Relaxed structures from a DFT study of Mo(NH2)(HI) adsorbed on Mo/N-terminated β-Mo2N(001)

They can include metastable forms and reference structures, such as a clean host or a free molecule. Learned potentials proposed many of the starting structures, and made any amorphous part.

A slab (H3IMo73N37), relaxed in rev-vdW-DF2 with the first 72 atoms held:
114
Lattice="12.0037 0 0 -3.0009 9.0027 0 0 0 27.5" pbc="T T F"
Mo 1.511 1.5 6
Mo 7.512 1.5 6
Mo -1.49 4.501 6
Mo 4.511 4.501 6
Mo 1.51 7.502 6
Mo 7.512 7.502 6
N 0.01 0 6.094
N 6.012 0 6.094
N 3.011 3.001 6.094
N 9.013 3.001 6.094
N 0.01 6.002 6.094
N 6.012 6.002 6.094
Mo 4.511 1.5 6.189
Mo 10.513 1.5 6.189
Mo 1.511 4.501 6.189
Mo 7.512 4.501 6.189
Mo -1.49 7.502 6.189
Mo 4.511 7.502 6.189
Mo 3.011 0 7.997
Mo 9.013 0 7.997
Mo 0.01 3.001 7.997
Mo 6.012 3.001 7.997
Mo 3.011 6.002 7.997
Mo 9.013 6.002 7.997
N 1.511 1.5 8.091
N 7.512 1.5 8.091
N -1.49 4.501 8.091
N 4.511 4.501 8.091
N 1.51 7.502 8.091
N 7.512 7.502 8.091
Mo 0.01 0 8.185
Mo 6.012 0 8.185
Mo 3.011 3.001 8.185
Mo 9.013 3.001 8.185
Mo 0.01 6.002 8.185
Mo 6.012 6.002 8.185
Mo 4.511 1.5 9.993
Mo 10.513 1.5 9.993
Mo 1.511 4.501 9.993
Mo 7.512 4.501 9.993
Mo -1.49 7.502 9.993
Mo 4.511 7.502 9.993
N 3.011 0 10.088
N 9.013 0 10.088
N 0.01 3.001 10.088
N 6.012 3.001 10.088
N 3.011 6.002 10.088
N 9.013 6.002 10.088
Mo 1.511 1.5 10.182
Mo 7.512 1.5 10.182
Mo -1.49 4.501 10.182
Mo 4.511 4.501 10.182
Mo 1.51 7.502 10.182
Mo 7.512 7.502 10.182
Mo 0.01 0 11.99
Mo 6.012 0 11.99
Mo 3.011 3.001 11.99
Mo 9.013 3.001 11.99
Mo 0.01 6.002 11.99
Mo 6.012 6.002 11.99
N 4.511 1.5 12.084
N 10.513 1.5 12.084
N 1.511 4.501 12.084
N 7.512 4.501 12.084
N -1.49 7.502 12.084
N 4.511 7.502 12.084
Mo 3.011 0 12.178
Mo 9.013 0 12.178
Mo 0.01 3.001 12.178
Mo 6.012 3.001 12.178
Mo 3.011 6.002 12.178
Mo 9.013 6.002 12.178
N -0.007 0.02 14.05
N 3.023 8.987 14.049
N 3.014 2.995 14.059
N 9.013 3.001 14.053
Mo 4.53 4.467 14.114
N -0.003 6.004 14.056
N 6.016 5.999 14.052
Mo 1.484 7.505 14.131
Mo 1.519 1.512 14.155
Mo 4.518 1.485 14.244
Mo 7.524 1.491 14.157
Mo -1.491 4.515 14.152
Mo -1.494 7.527 14.243
Mo 4.544 7.526 14.25
Mo 7.495 7.512 14.156
Mo 10.468 1.465 14.256
Mo 1.494 4.491 14.255
Mo 7.51 4.497 14.254
Mo 3.009 0.003 15.987
Mo 6.008 0.038 16.042
Mo 6.012 3.002 15.985
Mo 8.964 2.998 16.047
Mo 3.052 6.015 16.047
Mo 9.002 5.996 15.986
Mo -2.972 8.949 16.039
Mo 6.009 8.999 15.987
Mo -0.015 2.989 16.062
Mo 2.946 3.053 16.104
Mo 0.077 5.962 16.114
Mo 6.055 6.01 16.05
N 4.588 4.489 16.245
N 1.507 1.45 16.293
N 7.519 1.485 16.344
N 10.438 4.521 16.282
N 7.508 7.518 16.344
N 1.508 7.58 16.265
Mo 1.584 4.634 17.622
N 0.173 3.14 18.211
H 0.494 2.276 18.659
H -0.681 3.454 18.686
I 2.867 5.934 19.655
H 2.343 5.52 21.253

A slab (H3IMo73N37), relaxed in rev-vdW-DF2 with the first 72 atoms held:
114
Lattice="12.0037 0 0 -3.0009 9.0027 0 0 0 27.5" pbc="T T F"
Mo 1.511 1.5 6
Mo 7.512 1.5 6
Mo -1.49 4.501 6
Mo 4.511 4.501 6
Mo 1.51 7.502 6
Mo 7.512 7.502 6
N 0.01 0 6.094
N 6.012 0 6.094
N 3.011 3.001 6.094
N 9.013 3.001 6.094
N 0.01 6.002 6.094
N 6.012 6.002 6.094
Mo 4.511 1.5 6.189
Mo 10.513 1.5 6.189
Mo 1.511 4.501 6.189
Mo 7.512 4.501 6.189
Mo -1.49 7.502 6.189
Mo 4.511 7.502 6.189
Mo 3.011 0 7.997
Mo 9.013 0 7.997
Mo 0.01 3.001 7.997
Mo 6.012 3.001 7.997
Mo 3.011 6.002 7.997
Mo 9.013 6.002 7.997
N 1.511 1.5 8.091
N 7.512 1.5 8.091
N -1.49 4.501 8.091
N 4.511 4.501 8.091
N 1.51 7.502 8.091
N 7.512 7.502 8.091
Mo 0.01 0 8.185
Mo 6.012 0 8.185
Mo 3.011 3.001 8.185
Mo 9.013 3.001 8.185
Mo 0.01 6.002 8.185
Mo 6.012 6.002 8.185
Mo 4.511 1.5 9.993
Mo 10.513 1.5 9.993
Mo 1.511 4.501 9.993
Mo 7.512 4.501 9.993
Mo -1.49 7.502 9.993
Mo 4.511 7.502 9.993
N 3.011 0 10.088
N 9.013 0 10.088
N 0.01 3.001 10.088
N 6.012 3.001 10.088
N 3.011 6.002 10.088
N 9.013 6.002 10.088
Mo 1.511 1.5 10.182
Mo 7.512 1.5 10.182
Mo -1.49 4.501 10.182
Mo 4.511 4.501 10.182
Mo 1.51 7.502 10.182
Mo 7.512 7.502 10.182
Mo 0.01 0 11.99
Mo 6.012 0 11.99
Mo 3.011 3.001 11.99
Mo 9.013 3.001 11.99
Mo 0.01 6.002 11.99
Mo 6.012 6.002 11.99
N 4.511 1.5 12.084
N 10.513 1.5 12.084
N 1.511 4.501 12.084
N 7.512 4.501 12.084
N -1.49 7.502 12.084
N 4.511 7.502 12.084
Mo 3.011 0 12.178
Mo 9.013 0 12.178
Mo 0.01 3.001 12.178
Mo 6.012 3.001 12.178
Mo 3.011 6.002 12.178
Mo 9.013 6.002 12.178
N 0.009 0.003 14.049
N 2.995 3.007 14.037
N 3.006 9 14.017
Mo 1.477 1.538 14.058
N 9.007 2.997 14.069
N -0.009 6.017 14.051
N 6.018 5.993 14.066
Mo 1.546 7.482 14.08
Mo 4.572 1.539 14.234
Mo 7.477 1.495 14.183
Mo 4.516 4.466 14.16
Mo 10.497 4.516 14.174
Mo -1.565 7.437 14.234
Mo 7.529 7.492 14.17
Mo 10.525 1.517 14.268
Mo 1.508 4.517 14.254
Mo 7.541 4.523 14.262
Mo 4.498 7.49 14.263
Mo 9.031 0.003 15.977
Mo 0.016 3.012 15.993
Mo -0.002 5.962 16.049
Mo 2.996 5.98 15.972
Mo 9.014 6.019 16
Mo 6.001 0.053 16.126
Mo 5.94 2.931 16.06
Mo 3.136 3.005 16.087
Mo 9.041 2.999 16.065
Mo 5.995 6.025 16.056
Mo 8.968 8.978 16.051
Mo 3.086 0.097 16.233
N 1.443 1.519 16.155
N 1.523 7.439 16.212
N 7.562 1.505 16.323
N 4.546 4.546 16.334
N 10.488 4.517 16.361
N 7.5 7.488 16.365
Mo 4.021 1.229 17.969
N 5.789 0.146 18.264
H 6.569 0.608 18.745
H 2.623 8.233 18.702
I 2.049 2.731 19.191
H 1.617 1.883 20.669

A slab (H3IMo73N37), relaxed in rev-vdW-DF2 with the first 72 atoms held:
114
Lattice="12.0037 0 0 -3.0009 9.0027 0 0 0 27.5" pbc="T T F"
Mo 1.511 1.5 6
Mo 7.512 1.5 6
Mo -1.49 4.501 6
Mo 4.511 4.501 6
Mo 1.51 7.502 6
Mo 7.512 7.502 6
N 0.01 0 6.094
N 6.012 0 6.094
N 3.011 3.001 6.094
N 9.013 3.001 6.094
N 0.01 6.002 6.094
N 6.012 6.002 6.094
Mo 4.511 1.5 6.189
Mo 10.513 1.5 6.189
Mo 1.511 4.501 6.189
Mo 7.512 4.501 6.189
Mo -1.49 7.502 6.189
Mo 4.511 7.502 6.189
Mo 3.011 0 7.997
Mo 9.013 0 7.997
Mo 0.01 3.001 7.997
Mo 6.012 3.001 7.997
Mo 3.011 6.002 7.997
Mo 9.013 6.002 7.997
N 1.511 1.5 8.091
N 7.512 1.5 8.091
N -1.49 4.501 8.091
N 4.511 4.501 8.091
N 1.51 7.502 8.091
N 7.512 7.502 8.091
Mo 0.01 0 8.185
Mo 6.012 0 8.185
Mo 3.011 3.001 8.185
Mo 9.013 3.001 8.185
Mo 0.01 6.002 8.185
Mo 6.012 6.002 8.185
Mo 4.511 1.5 9.993
Mo 10.513 1.5 9.993
Mo 1.511 4.501 9.993
Mo 7.512 4.501 9.993
Mo -1.49 7.502 9.993
Mo 4.511 7.502 9.993
N 3.011 0 10.088
N 9.013 0 10.088
N 0.01 3.001 10.088
N 6.012 3.001 10.088
N 3.011 6.002 10.088
N 9.013 6.002 10.088
Mo 1.511 1.5 10.182
Mo 7.512 1.5 10.182
Mo -1.49 4.501 10.182
Mo 4.511 4.501 10.182
Mo 1.51 7.502 10.182
Mo 7.512 7.502 10.182
Mo 0.01 0 11.99
Mo 6.012 0 11.99
Mo 3.011 3.001 11.99
Mo 9.013 3.001 11.99
Mo 0.01 6.002 11.99
Mo 6.012 6.002 11.99
N 4.511 1.5 12.084
N 10.513 1.5 12.084
N 1.511 4.501 12.084
N 7.512 4.501 12.084
N -1.49 7.502 12.084
N 4.511 7.502 12.084
Mo 3.011 0 12.178
Mo 9.013 0 12.178
Mo 0.01 3.001 12.178
Mo 6.012 3.001 12.178
Mo 3.011 6.002 12.178
Mo 9.013 6.002 12.178
N 9.034 2.979 14.048
N 6.016 5.982 14.027
N 6.006 0.002 14.064
Mo 7.481 1.517 14.121
N 2.999 3.015 14.053
N 0.015 6.004 14.055
N -2.99 8.992 14.057
Mo 1.495 1.51 14.157
Mo 4.513 1.516 14.249
Mo 10.578 1.546 14.241
Mo -1.476 4.498 14.153
Mo 4.521 4.514 14.155
Mo 7.537 4.473 14.24
Mo 1.505 7.524 14.157
Mo 4.525 7.487 14.246
Mo 7.493 7.484 14.162
Mo 1.478 4.471 14.257
Mo -1.483 7.507 14.261
Mo 3.009 0.004 15.995
Mo 3.017 2.945 16.046
Mo 0.013 3.004 15.989
Mo 6.012 2.975 15.997
Mo 9.024 3.021 16.042
Mo -0.017 6.001 16.049
Mo 9.007 6.008 15.994
Mo 0.037 0.002 16.053
Mo 8.969 0.012 16.067
Mo 3.015 6.038 16.08
Mo 5.974 5.977 16.132
Mo 3.096 8.971 16.072
N 1.496 1.505 16.346
N 7.524 1.557 16.293
N 4.499 4.414 16.294
N -1.482 4.498 16.336
N 1.471 7.537 16.29
N 7.574 7.501 16.293
Mo 4.933 7.387 17.732
N 3.161 6.359 18.215
H 2.314 6.814 18.569
H 3.341 5.517 18.774
I 6.75 6.408 19.6
H 6.647 7.254 21.078

A slab (H3IMo73N37), relaxed in rev-vdW-DF2 with the first 72 atoms held:
114
Lattice="12.0037 0 0 -3.0009 9.0027 0 0 0 27.5" pbc="T T F"
Mo 1.511 1.5 6
Mo 7.512 1.5 6
Mo -1.49 4.501 6
Mo 4.511 4.501 6
Mo 1.51 7.502 6
Mo 7.512 7.502 6
N 0.01 0 6.094
N 6.012 0 6.094
N 3.011 3.001 6.094
N 9.013 3.001 6.094
N 0.01 6.002 6.094
N 6.012 6.002 6.094
Mo 4.511 1.5 6.189
Mo 10.513 1.5 6.189
Mo 1.511 4.501 6.189
Mo 7.512 4.501 6.189
Mo -1.49 7.502 6.189
Mo 4.511 7.502 6.189
Mo 3.011 0 7.997
Mo 9.013 0 7.997
Mo 0.01 3.001 7.997
Mo 6.012 3.001 7.997
Mo 3.011 6.002 7.997
Mo 9.013 6.002 7.997
N 1.511 1.5 8.091
N 7.512 1.5 8.091
N -1.49 4.501 8.091
N 4.511 4.501 8.091
N 1.51 7.502 8.091
N 7.512 7.502 8.091
Mo 0.01 0 8.185
Mo 6.012 0 8.185
Mo 3.011 3.001 8.185
Mo 9.013 3.001 8.185
Mo 0.01 6.002 8.185
Mo 6.012 6.002 8.185
Mo 4.511 1.5 9.993
Mo 10.513 1.5 9.993
Mo 1.511 4.501 9.993
Mo 7.512 4.501 9.993
Mo -1.49 7.502 9.993
Mo 4.511 7.502 9.993
N 3.011 0 10.088
N 9.013 0 10.088
N 0.01 3.001 10.088
N 6.012 3.001 10.088
N 3.011 6.002 10.088
N 9.013 6.002 10.088
Mo 1.511 1.5 10.182
Mo 7.512 1.5 10.182
Mo -1.49 4.501 10.182
Mo 4.511 4.501 10.182
Mo 1.51 7.502 10.182
Mo 7.512 7.502 10.182
Mo 0.01 0 11.99
Mo 6.012 0 11.99
Mo 3.011 3.001 11.99
Mo 9.013 3.001 11.99
Mo 0.01 6.002 11.99
Mo 6.012 6.002 11.99
N 4.511 1.5 12.084
N 10.513 1.5 12.084
N 1.511 4.501 12.084
N 7.512 4.501 12.084
N -1.49 7.502 12.084
N 4.511 7.502 12.084
Mo 3.011 0 12.178
Mo 9.013 0 12.178
Mo 0.01 3.001 12.178
Mo 6.012 3.001 12.178
Mo 3.011 6.002 12.178
Mo 9.013 6.002 12.178
N 0.007 6.001 14.048
N 3.009 9.001 14.024
N 3.006 3.006 14.053
N 9.023 2.981 14.062
Mo 4.54 4.481 14.122
N 6.02 5.987 14.052
Mo 1.477 7.553 14.064
N -2.991 9 14.06
Mo 1.5 1.518 14.159
Mo 7.508 1.456 14.185
Mo 1.435 4.434 14.225
Mo -1.482 4.494 14.167
Mo 7.498 7.5 14.161
Mo 4.556 7.556 14.238
Mo 4.521 1.509 14.264
Mo 10.542 1.519 14.258
Mo 7.511 4.471 14.252
Mo -1.482 7.512 14.257
Mo 2.996 0.009 15.972
Mo 0.013 3.006 15.994
Mo 6.019 3.007 15.994
Mo -0.038 5.984 16.049
Mo 9.011 5.988 15.981
Mo 3 2.984 16.053
Mo 9.008 3.022 16.054
Mo 3.007 6.04 16.092
Mo 6.033 6.12 16.104
Mo 5.978 8.929 16.054
Mo -2.967 8.999 16.055
Mo 3.096 8.983 16.14
N 4.548 4.452 16.244
N 1.433 7.537 16.188
N 1.491 1.521 16.344
N 7.551 1.523 16.334
N 7.588 7.518 16.331
N 10.506 4.487 16.353
Mo 4.215 6.887 17.838
N 3.256 8.704 18.278
H 6.788 0.445 18.744
H 2.365 8.581 18.772
I 3.115 4.868 19.433
H 3.828 4.837 20.988

A slab (H3IMo73N37), relaxed in rev-vdW-DF2 with the first 72 atoms held:
114
Lattice="12.0037 0 0 -3.0009 9.0027 0 0 0 27.5" pbc="T T F"
Mo 1.511 1.5 6
Mo 7.512 1.5 6
Mo -1.49 4.501 6
Mo 4.511 4.501 6
Mo 1.51 7.502 6
Mo 7.512 7.502 6
N 0.01 0 6.094
N 6.012 0 6.094
N 3.011 3.001 6.094
N 9.013 3.001 6.094
N 0.01 6.002 6.094
N 6.012 6.002 6.094
Mo 4.511 1.5 6.189
Mo 10.513 1.5 6.189
Mo 1.511 4.501 6.189
Mo 7.512 4.501 6.189
Mo -1.49 7.502 6.189
Mo 4.511 7.502 6.189
Mo 3.011 0 7.997
Mo 9.013 0 7.997
Mo 0.01 3.001 7.997
Mo 6.012 3.001 7.997
Mo 3.011 6.002 7.997
Mo 9.013 6.002 7.997
N 1.511 1.5 8.091
N 7.512 1.5 8.091
N -1.49 4.501 8.091
N 4.511 4.501 8.091
N 1.51 7.502 8.091
N 7.512 7.502 8.091
Mo 0.01 0 8.185
Mo 6.012 0 8.185
Mo 3.011 3.001 8.185
Mo 9.013 3.001 8.185
Mo 0.01 6.002 8.185
Mo 6.012 6.002 8.185
Mo 4.511 1.5 9.993
Mo 10.513 1.5 9.993
Mo 1.511 4.501 9.993
Mo 7.512 4.501 9.993
Mo -1.49 7.502 9.993
Mo 4.511 7.502 9.993
N 3.011 0 10.088
N 9.013 0 10.088
N 0.01 3.001 10.088
N 6.012 3.001 10.088
N 3.011 6.002 10.088
N 9.013 6.002 10.088
Mo 1.511 1.5 10.182
Mo 7.512 1.5 10.182
Mo -1.49 4.501 10.182
Mo 4.511 4.501 10.182
Mo 1.51 7.502 10.182
Mo 7.512 7.502 10.182
Mo 0.01 0 11.99
Mo 6.012 0 11.99
Mo 3.011 3.001 11.99
Mo 9.013 3.001 11.99
Mo 0.01 6.002 11.99
Mo 6.012 6.002 11.99
N 4.511 1.5 12.084
N 10.513 1.5 12.084
N 1.511 4.501 12.084
N 7.512 4.501 12.084
N -1.49 7.502 12.084
N 4.511 7.502 12.084
Mo 3.011 0 12.178
Mo 9.013 0 12.178
Mo 0.01 3.001 12.178
Mo 6.012 3.001 12.178
Mo 3.011 6.002 12.178
Mo 9.013 6.002 12.178
N 6 0.016 14.049
N -2.974 8.983 14.05
Mo 7.54 1.498 14.131
N 3.008 3.004 14.051
N 9.026 3 14.056
Mo 4.493 4.537 14.114
N 0.01 6.002 14.053
N 6.01 6.008 14.059
Mo 1.529 1.49 14.156
Mo 10.517 1.475 14.243
Mo -1.489 4.489 14.152
Mo 1.499 7.512 14.157
Mo 4.505 7.518 14.244
Mo 7.505 7.491 14.155
Mo 4.48 1.478 14.25
Mo 1.513 4.506 14.254
Mo 7.529 4.512 14.255
Mo -1.445 7.538 14.256
Mo 3.015 0.004 15.987
Mo -0.009 0.055 16.039
Mo 0.021 3.007 15.987
Mo 5.97 2.987 16.046
Mo 0.06 6.005 16.047
Mo 3.011 6.001 15.985
Mo 3.015 8.965 16.042
Mo 6.015 9 15.987
Mo 2.967 2.993 16.05
Mo 8.946 3.041 16.114
Mo 6.078 5.951 16.104
Mo 9.039 6.014 16.062
N 4.435 4.514 16.244
N 7.515 1.422 16.265
N 1.515 1.485 16.345
N -1.415 4.482 16.281
N 1.504 7.518 16.344
N 7.516 7.553 16.293
Mo 7.437 4.37 17.62
N 8.852 5.861 18.211
H 9.705 5.544 18.684
H 8.533 6.725 18.661
I 6.143 3.077 19.652
H 6.659 3.498 21.252
